Relaxed structures from a DFT study of La in place of Hf paired with a vacancy of O at the 180° domain wall on (010) in polar orthorhombic (Pca21) HfO2

They can include metastable forms and reference structures, such as a clean host or a free molecule. Learned potentials proposed many of the starting structures, and made any amorphous part.

The defect with the wall at one place (Hf55LaO111, charge +1), relaxed in r2SCAN+rVV10:
167
Lattice="5.0433 5.2312 0 -5.0433 5.2312 0 -0.0003 0.0004 35.0607" pbc="T T T"
O 1.173 1.245 0.235
O 1.173 6.476 0.235
O -1.349 6.599 0.236
O 3.695 6.599 0.236
Hf -0.046 2.796 1.145
Hf -2.567 5.048 1.144
Hf 2.476 5.048 1.144
Hf -0.045 8.027 1.144
O 1.834 3.277 2.101
O -0.688 4.566 2.101
O 4.356 4.566 2.102
O 1.835 8.508 2.101
O -0.669 1.949 2.881
O -3.191 5.892 2.881
O 1.852 5.892 2.881
O -0.669 7.18 2.881
Hf -0.014 0.173 3.818
Hf -0.014 5.405 3.818
Hf -2.535 7.667 3.818
Hf 2.508 7.667 3.818
O -1.28 3.852 4.774
O -3.802 3.987 4.774
O 1.241 3.987 4.774
O -1.28 9.082 4.774
O 1.25 1.375 5.203
O -1.272 6.463 5.204
O 3.771 6.464 5.203
O 1.25 6.605 5.204
Hf -0.012 2.786 6.125
Hf -2.534 5.052 6.126
Hf 2.51 5.052 6.126
Hf -0.012 8.015 6.127
O 1.835 3.294 7.116
O -0.687 4.542 7.118
O 4.359 4.543 7.115
O 1.837 8.524 7.115
O -0.668 1.931 7.856
O -3.191 5.903 7.857
O 1.855 5.899 7.86
O -0.667 7.163 7.859
Hf 0.008 0.172 8.798
Hf 0.01 5.396 8.803
Hf -2.515 7.667 8.8
Hf 2.533 7.666 8.798
O -1.256 3.838 9.776
O -3.778 3.988 9.769
O 1.261 3.986 9.781
O -1.26 9.081 9.767
O 1.279 1.376 10.196
O -1.242 6.46 10.195
O 3.803 6.463 10.204
O 1.282 6.608 10.198
Hf 0.014 2.776 11.125
Hf -2.509 5.05 11.108
Hf 2.54 5.053 11.115
Hf 0.019 8.027 11.095
O 1.869 3.289 12.109
O -0.647 4.542 12.098
O 1.864 8.519 12.12
O -0.631 9.789 12.094
O -0.641 7.165 12.836
O -0.635 1.935 12.903
O -3.162 5.875 12.851
O 1.894 5.905 12.861
Hf 0.026 0.151 13.813
Hf 0.022 5.44 13.759
Hf -2.471 7.645 13.766
Hf 2.547 7.676 13.802
O -1.243 3.91 14.724
O 1.268 3.985 14.729
O -1.274 9.099 14.675
O -3.764 3.973 14.812
O 1.32 1.376 15.177
O -1.208 6.457 15.219
O 1.31 6.602 15.192
O -1.202 1.313 15.323
Hf 0.104 2.888 15.938
Hf 2.527 5.061 16.145
Hf 0.014 7.992 16.128
Hf -2.491 5.035 16.16
O 4.285 4.472 16.932
O 1.751 3.344 17.179
O -0.693 4.361 17.182
O 1.771 8.607 17.25
O -3.036 6.019 17.814
O 2.124 5.983 17.919
O -0.546 7.165 17.921
La -0.062 0.116 18.819
Hf -0.048 5.36 18.909
Hf -2.509 7.68 18.913
Hf 2.312 7.743 19.047
O -1.275 3.821 19.764
O 1.24 4.038 19.847
O -3.797 3.959 20.016
O -1.342 8.956 20.007
O -1.299 6.387 20.232
O 1.287 1.48 20.304
O 1.147 6.581 20.289
O 3.651 6.617 20.306
Hf -0.042 2.801 21.269
Hf -2.556 5.09 21.315
Hf 2.479 5.061 21.286
Hf -0.053 7.992 21.342
O 1.787 3.328 22.247
O -0.72 4.573 22.188
O 4.338 4.591 22.213
O 1.808 8.522 22.258
O -0.724 1.958 22.987
O -3.269 5.919 22.983
O 1.762 5.924 22.969
O -0.784 7.158 22.991
Hf -0.088 0.187 23.97
Hf -0.085 5.406 23.971
Hf -2.627 7.682 23.978
Hf 2.444 7.671 23.975
O 1.128 3.871 24.879
O -1.387 3.992 24.862
O 3.651 3.989 24.859
O 1.133 9.096 24.871
O 1.161 1.371 25.327
O -1.36 6.484 25.325
O 3.686 6.481 25.328
O 1.158 6.593 25.316
Hf -0.135 2.801 26.271
Hf -2.656 5.055 26.264
Hf 2.389 5.054 26.267
Hf -0.134 8.03 26.261
O -2.011 3.278 27.191
O 3.033 3.278 27.191
O 0.512 4.574 27.199
O 0.509 9.806 27.195
O 0.515 1.952 27.978
O -2.008 5.9 27.977
O 3.037 5.901 27.977
O 0.517 7.183 27.972
Hf -0.133 0.179 28.941
Hf -0.134 5.412 28.941
Hf -2.654 7.672 28.94
Hf 2.388 7.672 28.94
O 1.131 3.861 29.863
O -1.391 3.989 29.861
O 3.652 3.99 29.862
O 1.131 9.092 29.863
O 1.137 1.246 30.301
O 1.137 6.478 30.3
O -1.385 6.606 30.301
O 3.658 6.605 30.301
Hf -0.128 2.794 31.244
Hf -2.65 5.055 31.244
Hf 2.393 5.055 31.244
Hf -0.129 8.026 31.245
O -1.997 3.28 32.186
O 3.046 3.281 32.186
O 0.524 4.569 32.186
O 0.525 9.8 32.186
O 0.538 1.955 32.969
O -1.984 5.893 32.969
O 3.06 5.893 32.969
O 0.538 7.186 32.969
Hf -0.102 0.182 33.919
Hf -0.102 5.413 33.919
Hf -2.623 7.665 33.919
Hf 2.42 7.664 33.919
O -1.321 3.862 34.833
O 3.722 3.862 34.833
O 1.2 3.984 34.833
O 1.2 9.215 34.833

The defect with the wall at one place (Hf55LaO111, charge +1), relaxed in r2SCAN+rVV10:
167
Lattice="5.0433 5.2312 0 -5.0433 5.2312 0 -0.0003 0.0004 35.0607" pbc="T T T"
O -1.309 1.379 0.24
O -3.831 6.486 0.241
O 1.212 6.486 0.241
O -1.309 6.61 0.24
Hf -0.005 2.808 1.144
Hf -2.526 5.059 1.145
Hf 2.517 5.059 1.145
Hf -0.005 8.039 1.144
O -3.168 3.29 2.105
O 1.875 3.29 2.105
O -0.645 4.579 2.105
O 4.398 4.579 2.105
O -0.625 1.965 2.885
O -3.146 5.906 2.885
O 1.897 5.907 2.885
O -0.625 7.196 2.885
Hf 0.031 0.19 3.817
Hf 0.031 5.421 3.817
Hf -2.49 7.683 3.818
Hf 2.553 7.683 3.818
O -1.236 3.87 4.777
O -3.757 4.005 4.776
O 1.286 4.005 4.776
O -1.236 9.102 4.776
O 1.296 1.393 5.207
O -1.224 6.483 5.207
O 3.818 6.483 5.206
O 1.297 6.624 5.207
Hf 0.034 2.806 6.124
Hf -2.487 5.073 6.125
Hf 2.555 5.073 6.124
Hf 0.035 8.037 6.123
O -3.16 3.316 7.118
O 1.883 3.317 7.117
O -0.636 4.565 7.119
O -0.639 9.795 7.117
O -0.62 1.956 7.859
O -3.137 5.925 7.859
O 1.904 5.926 7.861
O -0.616 7.19 7.861
Hf 0.058 0.193 8.795
Hf 0.061 5.426 8.798
Hf -2.461 7.694 8.797
Hf 2.579 7.688 8.798
O -1.207 3.871 9.773
O -3.731 4.011 9.773
O 1.314 4.019 9.774
O -1.21 9.105 9.774
O -1.188 1.257 10.199
O 1.331 1.403 10.189
O -1.189 6.486 10.202
O 1.334 6.632 10.208
Hf 0.069 2.81 11.101
Hf -2.458 5.074 11.095
Hf 2.594 5.079 11.115
Hf 0.065 8.046 11.116
O -3.12 3.318 12.117
O 1.923 3.318 12.098
O -0.606 4.573 12.113
O -0.59 9.813 12.099
O -3.12 5.927 12.829
O -0.583 1.993 12.867
O 1.959 5.918 12.889
O -0.569 7.2 12.873
Hf 0.086 0.229 13.784
Hf 0.097 5.416 13.777
Hf -2.463 7.654 13.77
Hf 2.61 7.704 13.797
O 1.321 3.883 14.748
O 3.834 3.98 14.733
O -3.75 3.962 14.788
O -1.223 3.976 14.811
O -1.139 1.284 15.21
O -1.179 6.457 15.162
O -3.662 6.577 15.198
O 1.333 6.673 15.201
Hf -0.049 8.063 15.963
Hf 0.121 2.831 16.136
Hf 2.54 5.127 16.118
Hf -2.39 5.011 16.165
O 0.812 4.68 17.102
O -1.572 8.797 17.244
O 1.183 8.928 17.349
O -1.382 3.574 17.399
O 0.924 1.91 17.701
O -1.635 6.156 17.732
O 2.95 6.259 17.69
La 4.901 5.272 18.714
Hf -0.188 5.147 18.845
Hf 2.464 7.818 18.898
Hf -2.57 7.656 18.956
O 1.05 3.73 19.816
O 1.151 6.355 19.801
O -1.454 4.023 19.943
O 3.517 3.948 19.97
O 1.136 8.9 20.052
O -1.315 6.551 20.237
O -3.81 6.498 20.304
O 3.597 6.687 20.287
Hf 2.319 5.118 21.224
Hf -0.122 2.727 21.281
Hf -2.69 5.051 21.327
Hf -0.23 8.001 21.315
O 0.542 4.567 22.158
O -1.903 3.336 22.295
O 3.051 3.347 22.271
O 0.541 9.776 22.263
O 0.66 7.093 22.85
O 3.112 5.929 22.911
O -1.913 5.969 22.937
O 0.589 1.921 22.969
Hf -0.117 5.383 23.93
Hf 2.42 7.671 23.94
Hf -0.132 0.169 23.96
Hf -2.644 7.684 23.971
O 1.128 3.848 24.874
O -1.381 4.015 24.898
O 3.653 4.011 24.9
O 1.134 9.059 24.876
O 1.147 1.229 25.311
O 1.138 6.452 25.268
O -1.363 6.617 25.287
O 3.664 6.622 25.296
Hf -0.119 2.791 26.271
Hf -2.637 5.058 26.268
Hf 2.397 5.066 26.271
Hf -0.114 8.017 26.265
O -1.955 3.296 27.226
O 3.083 3.296 27.219
O 0.567 4.55 27.222
O 0.568 9.779 27.222
O 0.577 1.935 27.962
O -1.938 5.918 27.955
O 3.105 5.916 27.957
O 0.589 7.159 27.951
Hf -0.093 0.175 28.939
Hf -0.095 5.408 28.941
Hf -2.617 7.676 28.939
Hf 2.428 7.675 28.942
O 1.168 3.856 29.873
O -1.353 3.998 29.873
O 3.689 3.997 29.872
O 1.168 9.085 29.873
O 1.171 1.242 30.302
O 1.17 6.474 30.301
O -1.35 6.612 30.299
O 3.693 6.61 30.302
Hf -0.092 2.796 31.247
Hf -2.614 5.06 31.248
Hf 2.43 5.059 31.248
Hf -0.093 8.028 31.247
O -1.956 3.286 32.194
O 3.087 3.286 32.194
O 0.564 4.571 32.194
O 0.564 9.802 32.194
O 0.579 1.96 32.973
O -1.943 5.9 32.973
O 3.1 5.899 32.974
O 0.579 7.192 32.973
Hf -0.062 0.19 33.92
Hf -0.062 5.421 33.92
Hf -2.584 7.672 33.921
Hf 2.459 7.672 33.921
O -1.282 3.872 34.838
O -3.803 3.992 34.837
O 1.241 3.992 34.837
O -1.282 9.103 34.838

The defect with the wall at one place (Hf55LaO111, charge +1), relaxed in r2SCAN+rVV10:
167
Lattice="5.0433 5.2312 0 -5.0433 5.2312 0 -0.0003 0.0004 35.0607" pbc="T T T"
O 1.122 1.243 0.233
O 1.122 6.474 0.233
O -1.398 6.596 0.231
O 3.645 6.596 0.231
Hf -0.099 2.795 1.138
Hf -2.621 5.049 1.141
Hf 2.422 5.049 1.141
Hf -0.099 8.027 1.138
O 1.776 3.282 2.098
O -0.744 4.569 2.098
O 4.3 4.569 2.097
O 1.775 8.513 2.098
O -0.732 1.958 2.877
O -3.251 5.897 2.879
O 1.792 5.898 2.878
O -0.733 7.189 2.878
Hf -0.08 0.184 3.812
Hf -0.08 5.416 3.812
Hf -2.601 7.676 3.814
Hf 2.442 7.676 3.814
O -1.351 3.867 4.771
O 3.691 3.866 4.77
O 1.171 4.001 4.769
O 1.171 9.231 4.77
O 1.179 1.391 5.199
O -1.341 6.478 5.201
O 3.702 6.478 5.198
O 1.179 6.622 5.199
Hf -0.086 2.803 6.119
Hf -2.609 5.072 6.122
Hf 2.434 5.072 6.121
Hf -0.087 8.033 6.12
O 1.754 3.318 7.112
O -0.765 4.561 7.116
O 4.277 4.562 7.111
O 1.753 8.551 7.115
O -0.756 1.955 7.848
O -3.269 5.926 7.853
O 1.767 5.928 7.853
O -0.751 7.193 7.856
Hf -0.077 0.195 8.79
Hf -0.077 5.428 8.794
Hf -2.599 7.7 8.797
Hf 2.445 7.689 8.792
O -1.348 3.868 9.774
O 3.691 3.879 9.774
O -3.871 4.016 9.779
O 1.172 4.031 9.769
O 1.187 1.413 10.177
O -1.329 6.487 10.198
O 3.713 6.482 10.183
O 1.195 6.647 10.204
Hf -0.084 2.807 11.104
Hf -2.601 5.082 11.096
Hf 2.439 5.099 11.119
Hf -0.08 8.053 11.11
O 1.746 3.341 12.089
O -0.774 4.566 12.13
O 4.26 4.566 12.118
O 1.735 8.582 12.162
O -0.787 1.976 12.832
O -3.273 5.953 12.795
O 1.782 5.942 12.893
O -0.718 7.198 12.859
Hf -2.578 7.708 13.735
Hf -0.045 0.22 13.773
Hf -0.074 5.433 13.782
Hf 2.451 7.718 13.825
O 1.195 3.966 14.748
O 3.721 3.926 14.801
O -1.325 3.921 14.863
O -3.847 4.059 14.886
O 1.169 1.494 15.043
O -1.403 6.425 15.141
O 3.769 6.501 15.177
O 1.166 6.673 15.245
Hf 0.007 2.888 16.079
Hf 2.469 5.138 16.099
Hf -2.651 5.116 16.2
Hf -0.231 7.957 16.171
O 0.896 4.395 17.2
O 3.404 3.772 17.34
O 1.11 8.846 17.42
O 1.367 1.418 17.471
O -1.476 3.932 17.462
O 2.966 6.432 17.627
O -0.885 6.639 17.68
La 4.857 5.295 18.749
Hf -0.097 5.135 18.872
Hf -2.437 7.605 18.933
Hf 2.436 7.889 18.899
O 1.341 3.978 19.816
O -1.209 3.751 19.927
O 1.098 6.594 19.911
O -3.741 4.007 20.027
O -1.271 8.851 20.046
O -1.351 6.322 20.176
O 1.252 1.404 20.255
O 3.603 6.56 20.352
Hf -0.017 2.696 21.313
Hf 2.535 4.993 21.28
Hf -2.557 5.065 21.336
Hf 0.059 7.902 21.296
O -0.711 4.514 22.215
O 4.341 4.518 22.23
O 1.786 3.274 22.254
O 1.818 8.482 22.264
O 1.706 5.93 22.869
O -0.805 7.106 22.934
O -0.741 1.898 23.015
O -3.301 5.886 22.993
Hf -0.095 5.37 23.949
Hf -0.092 0.133 23.978
Hf -2.621 7.644 23.973
Hf 2.443 7.63 23.98
O 1.126 3.841 24.868
O 3.645 3.945 24.866
O -1.397 3.953 24.863
O 1.13 9.055 24.876
O 1.158 1.338 25.334
O -1.36 6.448 25.313
O 3.677 6.436 25.336
O 1.16 6.553 25.294
Hf -0.142 2.769 26.259
Hf -2.663 5.023 26.261
Hf 2.378 5.014 26.268
Hf -0.141 7.992 26.256
O -2.021 3.247 27.191
O 3.025 3.244 27.193
O 0.499 4.542 27.196
O 0.497 9.773 27.193
O 0.495 1.924 27.975
O -2.023 5.875 27.972
O 3.015 5.871 27.98
O 0.506 7.148 27.964
Hf -0.156 5.385 28.936
Hf 4.887 5.384 28.933
Hf -2.68 7.647 28.937
Hf 2.367 7.648 28.936
O 1.105 3.839 29.861
O -1.418 3.969 29.859
O 3.625 3.968 29.86
O 1.105 9.068 29.859
O 1.109 1.225 30.298
O 1.108 6.458 30.297
O -1.412 6.584 30.297
O 3.631 6.584 30.3
Hf -0.16 2.777 31.238
Hf -2.682 5.037 31.24
Hf 2.362 5.038 31.24
Hf -0.16 8.009 31.238
O -2.032 3.265 32.183
O 3.011 3.265 32.183
O 0.487 4.556 32.182
O 0.487 9.787 32.182
O 0.497 1.944 32.966
O -2.027 5.882 32.966
O 3.016 5.882 32.967
O 0.497 7.175 32.966
Hf -0.148 0.174 33.912
Hf -0.148 5.405 33.911
Hf -2.669 7.658 33.914
Hf 2.374 7.657 33.914
O -1.372 3.859 34.831
O 3.672 3.859 34.831
O 1.151 3.979 34.829
O 1.151 9.21 34.829
